Relaxed structures: P63/mmc AuSn(10-11) on I41/a ZrGeO4(112)

3 cells of AuSn(10-11) on 2 of ZrGeO4(112), with [01-1-1] along [1-31]; the film is strained by +2.3% and −3.1% in the plane and +0.9% along its normal. The learned potential PET-MAD placed the film on the substrate, for up to three pairs of terminations. DFT then relaxed up to 6 Å on each side of the interface, with the rest of the substrate held and the rest of the film rigid, and the same atoms of each slab alone.

The interface (24 Au, 28 Ge, 112 O, 24 Sn and 28 Zr atoms), relaxed in r2SCAN+rVV10:
216
Lattice="6.3002 6.8852 0 -6.3002 6.8852 0 0 0 46.08" pbc="T T F"
O -3.519 5.825 7.016
O 2.781 5.825 7.016
O -1.503 3.3 7.282
O -1.503 10.186 7.282
O -3.736 8.682 7.47
O 2.564 8.682 7.47
O -1.024 7.136 7.634
O 5.276 7.136 7.634
O 0.514 4.761 7.978
Ge -1.935 8.664 8.008
Ge 4.366 8.664 8.008
O 0.514 11.646 7.978
Zr -1.932 5.178 8.057
Zr 4.368 5.178 8.057
Zr -4.895 6.76 8.13
Zr 1.405 6.76 8.13
Ge 1.464 3.249 8.216
Ge 1.464 10.134 8.216
O 0.6 1.878 8.866
O 0.6 8.764 8.866
O -3.472 3.955 9.04
O 2.828 3.955 9.04
O -3.181 6.642 9.301
O 3.119 6.642 9.301
O -1.803 2.036 9.803
O -1.803 8.921 9.803
O -1.499 4.833 10.177
O -5.729 6.582 10.158
O 0.571 6.582 10.158
O -1.499 11.718 10.177
O 0.93 3.618 10.794
O 0.93 10.503 10.794
Zr -0.005 1.692 10.955
Zr -3.094 3.439 11.023
Ge 0.026 5.118 11
Ge -3.12 6.905 11.032
Ge 3.18 6.905 11.032
Zr -0.005 8.577 10.955
Zr -3.094 10.324 11.023
Ge 0.026 12.003 11
O -4.058 8.391 11.199
O 2.242 8.391 11.199
O -3.648 5.379 11.753
O 2.653 5.379 11.753
O -1.556 7.227 11.788
O 4.744 7.227 11.788
O -1.317 3.117 12.136
O -1.317 10.002 12.136
O 0.144 5.487 12.73
O 0.144 12.372 12.73
O 0.373 1.398 13.081
O 2.476 3.233 13.128
O 0.373 8.283 13.081
O 2.476 10.118 13.128
O -3.471 7.095 13.669
O 2.829 7.095 13.669
Ge -1.224 3.443 13.873
Zr -4.374 5.164 13.873
Zr 1.926 5.164 13.873
Zr -1.224 6.885 13.873
Zr 5.076 6.885 13.873
Ge -4.374 8.607 13.873
Ge 1.926 8.607 13.873
Ge -1.224 10.328 13.873
O -2.128 4.954 14.076
O 4.172 4.954 14.076
O -1.775 8.816 14.618
O 4.526 8.816 14.618
O 0.328 3.766 14.665
O 0.329 10.651 14.665
O -5.742 6.562 15.016
O 0.558 6.562 15.016
O -4.275 8.93 15.613
O 2.025 8.93 15.613
O -4.046 4.841 15.964
O 2.254 4.841 15.964
O -1.943 6.675 16.011
O 4.357 6.675 16.011
O -1.59 3.652 16.553
O -1.59 10.538 16.553
Zr 0.657 3.443 16.756
Ge -2.493 5.164 16.756
Ge 3.807 5.164 16.756
Ge -5.643 6.885 16.756
Ge 0.657 6.885 16.756
Zr -2.493 8.607 16.756
Zr 3.807 8.607 16.756
Zr 0.657 10.328 16.756
O -0.247 1.512 16.96
O -0.247 8.397 16.96
O 0.107 5.374 17.501
O -4.091 7.208 17.548
O 2.21 7.208 17.548
O 0.107 12.259 17.501
O 2.439 3.119 17.899
O 2.439 10.005 17.899
O -2.394 5.487 18.496
O 3.906 5.487 18.496
O -2.165 8.283 18.848
O 4.135 8.283 18.848
O -0.062 3.233 18.894
O -0.062 10.118 18.894
O -6.009 7.095 19.436
O 0.291 7.095 19.436
Ge -0.612 1.721 19.639
Ge 2.538 3.443 19.639
Zr -0.612 5.164 19.639
Zr -3.762 6.885 19.639
Zr 2.538 6.885 19.639
Ge -0.612 8.607 19.639
Ge 2.538 10.328 19.639
Zr -0.612 12.049 19.639
O 1.635 4.954 19.843
O 1.635 11.839 19.843
O -2.209 3.766 20.431
O -4.312 8.816 20.384
O 1.988 8.816 20.384
O -2.209 10.651 20.431
O -1.98 6.562 20.782
O 4.32 6.562 20.782
O -0.5 2.068 21.375
O -0.507 8.924 21.381
O -0.298 4.847 21.735
O -0.29 11.704 21.723
O -4.47 6.678 21.756
O 1.823 6.678 21.767
O 2.182 3.658 22.327
O 2.184 10.546 22.316
Zr 1.284 1.73 22.528
Ge 1.266 5.16 22.477
Ge -1.889 6.9 22.509
Ge 4.396 6.9 22.505
Zr 1.295 8.614 22.543
Zr -1.875 10.299 22.541
Ge 1.27 12.049 22.462
Zr -1.875 3.436 22.557
O -2.784 8.403 22.694
O 3.521 8.411 22.691
O 5.969 7.207 23.239
O -2.433 5.418 23.315
O 3.865 5.387 23.272
O -0.35 7.227 23.319
O -0.099 3.121 23.702
O -0.099 9.977 23.685
O -4.963 5.48 24.194
O 1.335 5.494 24.203
O -4.664 8.204 24.578
O 1.643 8.226 24.591
O -2.59 3.258 24.676
O -2.554 10.08 24.719
Zr -0.026 0.072 25.296
Zr 3.133 5.18 25.314
O 4.087 7.106 25.275
Ge 0.045 3.511 25.436
Zr -3.236 5.166 25.35
Zr 0.034 6.912 25.354
O -2.232 7.115 25.419
Ge 0.068 10.384 25.396
Ge -3.236 8.638 25.628
Ge 3.078 8.676 25.651
O -0.893 11.864 25.654
O -0.902 4.994 25.757
O 1.647 3.788 26.099
O 1.653 10.61 26.117
O -0.442 2.002 26.258
O -0.373 8.883 26.332
O 1.695 6.444 26.534
O -4.84 6.401 26.588
Sn -1.871 2.046 28.098
Sn -3.79 9.428 28.145
Sn -0.026 9.411 28.436
Au -1.829 11.534 28.376
Sn 2.17 6.072 28.534
Sn 0.729 12.765 28.511
Au -3.478 4.171 28.731
Sn -1.594 6.03 28.757
Au 0.312 4.12 28.857
Au 0.311 1.387 29.778
Au 2.1 8.427 29.915
Au -2.03 8.417 30.097
Sn -2.026 10.952 31.347
Sn 2.177 10.836 31.444
Sn 0.082 3.828 31.51
Au -1.947 5.845 31.588
Au 0.082 12.863 31.643
Au 2.172 5.972 31.667
Sn 4.304 7.88 31.782
Sn -4.094 7.786 31.905
Sn 0.088 7.806 31.937
Au -2.031 3.486 33.211
Au 2.169 3.486 33.211
Au 0.069 10.371 33.211
Sn -2.032 6.048 34.507
Sn 2.168 6.048 34.507
Sn 0.068 12.933 34.507
Au -4.13 7.977 34.768
Au 0.07 7.977 34.768
Au 4.27 7.977 34.768
Sn 0.071 3.02 35.055
Sn -2.029 9.905 35.055
Sn 2.171 9.905 35.055
Au -4.138 5.549 36.363
Au 0.063 5.549 36.363
Au 4.263 5.549 36.363
Sn -4.133 8.21 37.548
Sn 0.067 8.21 37.548
Sn 4.267 8.21 37.548
Au 0.069 3.152 37.965
Au -2.031 10.037 37.965
Au 2.169 10.037 37.965
Sn -2.032 4.916 38.315
Sn 2.168 4.916 38.315
Sn 0.068 11.801 38.315
Au 0.066 0.55 39.083
Au -2.035 7.435 39.083
Au 2.166 7.435 39.083

The strained slab of P63/mmc AuSn(10-11) alone (24 Au and 24 Sn atoms), relaxed in r2SCAN+rVV10:
48
Lattice="6.3002 6.8852 0 -6.3002 6.8852 0 0 0 24" pbc="T T F"
Sn -4.148 9.034 6.515
Sn 0.053 9.034 6.515
Sn 4.253 9.034 6.515
Au 0.049 4.046 6.992
Au -2.051 10.931 6.993
Au 2.149 10.931 6.993
Sn -2.051 5.763 7.053
Sn 2.15 5.763 7.052
Sn 0.049 12.648 7.052
Au 0.055 1.396 8.299
Au -2.045 8.282 8.298
Au 2.155 8.282 8.299
Sn 0.057 3.892 9.742
Sn -2.043 10.777 9.742
Sn 2.157 10.777 9.742
Au -2.044 5.841 9.93
Au 2.156 5.841 9.93
Au 0.056 12.726 9.93
Sn -4.144 7.783 10.178
Sn 0.056 7.783 10.177
Sn 4.256 7.783 10.178
Au -2.042 3.445 11.534
Au 2.158 3.445 11.534
Au 0.058 10.331 11.534
Sn -2.043 6.008 12.83
Sn 2.157 6.008 12.83
Sn 0.057 12.893 12.83
Au -4.141 7.937 13.091
Au 0.059 7.937 13.091
Au 4.259 7.937 13.091
Sn 0.06 2.979 13.378
Sn -2.04 9.865 13.378
Sn 2.16 9.865 13.378
Au -4.148 5.509 14.686
Au 0.052 5.509 14.686
Au 4.252 5.509 14.686
Sn -4.144 8.169 15.872
Sn 0.057 8.169 15.872
Sn 4.257 8.169 15.872
Au 0.058 3.112 16.288
Au -2.042 9.997 16.288
Au 2.158 9.997 16.288
Sn -2.043 4.876 16.639
Sn 2.157 4.876 16.639
Sn 0.057 11.761 16.639
Au 0.055 0.51 17.406
Au -2.045 7.395 17.406
Au 2.155 7.395 17.406

The interface (24 Au, 28 Ge, 112 O, 24 Sn and 28 Zr atoms), relaxed in r2SCAN+rVV10:
216
Lattice="6.3002 6.8852 0 -6.3002 6.8852 0 0 0 46.08" pbc="T T F"
O -3.519 5.825 7.106
O 2.781 5.825 7.106
O -1.503 3.3 7.372
O -1.503 10.186 7.372
O -3.736 8.682 7.56
O 2.564 8.682 7.56
O -1.024 7.136 7.724
O 5.276 7.136 7.724
O 0.514 4.761 8.068
Zr -1.932 5.178 8.147
Zr 4.368 5.178 8.147
Ge -1.935 8.664 8.098
Ge 4.366 8.664 8.098
O 0.514 11.646 8.068
Zr -4.895 6.76 8.22
Zr 1.405 6.76 8.22
Ge 1.464 3.249 8.306
Ge 1.464 10.134 8.306
O 0.6 1.878 8.956
O 0.6 8.764 8.956
O -3.472 3.955 9.13
O 2.828 3.955 9.13
O -3.181 6.642 9.391
O 3.119 6.642 9.391
O -1.803 2.036 9.893
O -1.803 8.921 9.893
O -5.729 6.582 10.248
O 0.571 6.582 10.248
O -1.499 4.833 10.267
O -1.499 11.718 10.267
O 0.93 3.618 10.884
O 0.93 10.503 10.884
Zr -0.005 1.692 11.045
Zr -0.005 8.577 11.045
Zr -3.094 3.439 11.113
Ge 0.026 5.118 11.09
Ge -3.12 6.905 11.122
Ge 3.18 6.905 11.122
Zr -3.094 10.324 11.113
Ge 0.026 12.003 11.09
O -4.058 8.391 11.289
O 2.242 8.391 11.289
O -3.648 5.379 11.843
O 2.653 5.379 11.843
O -1.556 7.227 11.878
O 4.744 7.227 11.878
O -1.317 3.117 12.226
O -1.317 10.002 12.226
O 0.144 5.487 12.82
O 0.144 12.372 12.82
O 0.373 1.398 13.171
O 2.476 3.233 13.218
O 0.373 8.283 13.171
O 2.476 10.118 13.218
O -3.471 7.095 13.759
O 2.829 7.095 13.759
Ge -1.224 3.443 13.963
Zr -4.374 5.164 13.963
Zr 1.926 5.164 13.963
Zr -1.224 6.885 13.963
Zr 5.076 6.885 13.963
Ge -4.374 8.607 13.963
Ge 1.926 8.607 13.963
Ge -1.224 10.328 13.963
O -2.128 4.954 14.166
O 4.172 4.954 14.166
O -1.775 8.816 14.708
O 4.526 8.816 14.708
O 0.328 3.766 14.755
O 0.329 10.651 14.755
O -5.742 6.562 15.106
O 0.558 6.562 15.106
O -4.275 8.93 15.703
O 2.025 8.93 15.703
O -4.046 4.841 16.054
O 2.254 4.841 16.054
O -1.943 6.675 16.101
O 4.357 6.675 16.101
O -1.59 3.652 16.643
O -1.59 10.538 16.643
Zr 0.657 3.443 16.846
Ge -2.493 5.164 16.846
Ge 3.807 5.164 16.846
Ge -5.643 6.885 16.846
Ge 0.657 6.885 16.846
Zr -2.493 8.607 16.846
Zr 3.807 8.607 16.846
Zr 0.657 10.328 16.846
O -0.247 1.512 17.05
O -0.247 8.397 17.05
O 0.107 5.374 17.591
O -4.091 7.208 17.638
O 2.21 7.208 17.638
O 0.107 12.259 17.591
O 2.439 3.119 17.989
O 2.439 10.005 17.989
O -2.394 5.487 18.586
O 3.906 5.487 18.586
O -2.165 8.283 18.938
O 4.135 8.283 18.938
O -0.062 3.233 18.984
O -0.062 10.118 18.984
O -6.009 7.095 19.526
O 0.291 7.095 19.526
Ge -0.612 1.721 19.729
Ge 2.538 3.443 19.729
Zr -0.612 5.164 19.729
Zr -3.762 6.885 19.729
Zr 2.538 6.885 19.729
Ge -0.612 8.607 19.729
Ge 2.538 10.328 19.729
Zr -0.612 12.049 19.729
O 1.635 4.954 19.933
O 1.635 11.839 19.933
O -2.209 3.766 20.521
O -4.312 8.816 20.474
O 1.988 8.816 20.474
O -2.209 10.651 20.521
O -1.98 6.562 20.872
O 4.32 6.562 20.872
O -0.501 2.058 21.467
O -0.5 8.93 21.472
O -0.298 4.845 21.817
O -4.477 6.68 21.849
O -0.294 11.72 21.813
O 1.823 6.678 21.861
O 2.185 3.663 22.41
O 2.192 10.546 22.404
Zr 1.294 1.736 22.629
Zr -1.866 3.43 22.636
Ge 1.262 5.159 22.564
Ge -1.89 6.903 22.6
Ge 4.398 6.899 22.591
Zr 1.29 8.617 22.638
Zr -1.86 10.304 22.636
Ge 1.27 12.043 22.551
O -2.781 8.409 22.765
O 3.523 8.409 22.791
O -2.426 5.407 23.396
O 3.868 5.404 23.386
O -0.349 7.227 23.405
O 5.954 7.225 23.362
O -0.1 3.14 23.782
O -0.072 10.023 23.781
O -4.968 5.496 24.277
O 1.321 5.476 24.296
O -4.643 8.205 24.67
O 1.664 8.188 24.671
O -2.548 10.099 24.749
O -2.59 3.231 24.783
Zr -0.009 0.057 25.394
Zr 3.086 5.133 25.401
Zr -3.225 5.206 25.416
O 4.067 7.088 25.45
Ge 0.046 3.494 25.532
Zr 0.002 6.92 25.456
O -2.252 7.111 25.459
Ge 0.047 10.379 25.526
Ge 3.127 8.629 25.661
Ge -3.254 8.713 25.747
O -0.921 11.858 25.843
O -0.912 4.966 25.901
O 1.693 3.642 26.152
O 1.623 10.728 26.224
O -0.477 1.96 26.268
O -0.348 8.831 26.309
O 1.63 6.289 26.66
O -4.727 6.432 26.653
Au 2.511 9.269 27.94
Au -2.039 9.169 27.957
Au 0.478 2.064 28.433
Sn -5.554 6.282 28.59
Sn 2.342 6.619 28.594
Au 4.541 4.969 29.079
Sn -1.738 6.652 29.057
Au 0.222 4.701 29.464
Au -3.645 4.652 29.553
Sn 0.244 9.856 29.609
Sn -1.749 2.721 29.763
Sn 2.518 3.078 29.784
Au 0.529 7.205 30.74
Au 4.595 7.098 30.949
Au -3.79 7.189 30.91
Sn -1.626 11.537 32.166
Sn -3.76 4.607 32.319
Sn 0.439 4.664 32.286
Au 0.395 9.577 32.441
Au -3.702 9.555 32.544
Au -1.625 2.642 32.568
Sn -1.608 7.575 32.698
Sn 0.454 0.746 32.771
Sn 2.493 7.679 32.777
Au -1.658 5.077 34.056
Au 2.543 5.077 34.056
Au 0.442 11.963 34.056
Sn -1.663 2.523 35.388
Sn -3.763 9.409 35.388
Sn 0.437 9.409 35.388
Au 0.441 0.597 35.661
Au -1.659 7.482 35.661
Au 2.541 7.482 35.661
Sn -3.756 5.582 35.885
Sn 0.444 5.582 35.885
Sn 4.644 5.582 35.885
Au 0.43 3.098 37.219
Au -1.671 9.983 37.219
Au 2.53 9.983 37.219
Sn 0.428 0.596 38.546
Sn -1.672 7.481 38.546
Sn 2.529 7.481 38.546
Au -3.771 5.769 38.683
Au 0.429 5.769 38.683
Au 4.629 5.769 38.683
Sn -1.67 3.83 39.008
Sn 2.53 3.83 39.008
Sn 0.43 10.715 39.008

The strained slab of P63/mmc AuSn(10-11) alone (24 Au and 24 Sn atoms), relaxed in r2SCAN+rVV10:
48
Lattice="6.3002 6.8852 0 -6.3002 6.8852 0 0 0 24" pbc="T T F"
Au 0.429 2.201 6.629
Au -1.671 9.087 6.631
Au 2.528 9.086 6.63
Sn -5.872 6.519 7.215
Sn -1.672 6.519 7.215
Sn 2.528 6.519 7.215
Au -3.772 4.793 7.762
Au 0.427 4.793 7.762
Au -1.672 11.678 7.762
Sn -1.672 2.952 8.114
Sn 2.528 2.953 8.114
Sn 0.429 9.838 8.114
Au -3.772 7.202 9.242
Au 0.43 7.202 9.242
Au 4.63 7.202 9.242
Sn -3.769 4.671 10.64
Sn 0.432 4.671 10.641
Sn -1.669 11.556 10.641
Au -1.669 2.691 10.92
Au -3.769 9.575 10.92
Au 0.43 9.575 10.92
Sn 0.43 0.756 11.129
Sn -1.67 7.64 11.128
Sn 2.53 7.641 11.129
Au -1.667 5.098 12.451
Au 2.533 5.098 12.451
Au 0.433 11.983 12.451
Sn -1.673 2.544 13.783
Sn -3.773 9.429 13.783
Sn 0.427 9.429 13.783
Au 0.431 0.617 14.056
Au -1.669 7.503 14.056
Au 2.531 7.503 14.056
Sn -3.765 5.602 14.28
Sn 0.435 5.602 14.28
Sn 4.635 5.602 14.28
Au 0.42 3.118 15.614
Au -1.68 10.003 15.614
Au 2.52 10.003 15.614
Sn 0.419 0.616 16.941
Sn -1.681 7.501 16.941
Sn 2.519 7.501 16.941
Au -3.781 5.79 17.078
Au 0.419 5.79 17.078
Au 4.62 5.79 17.078
Sn -1.68 3.85 17.403
Sn 2.52 3.85 17.403
Sn 0.42 10.735 17.403
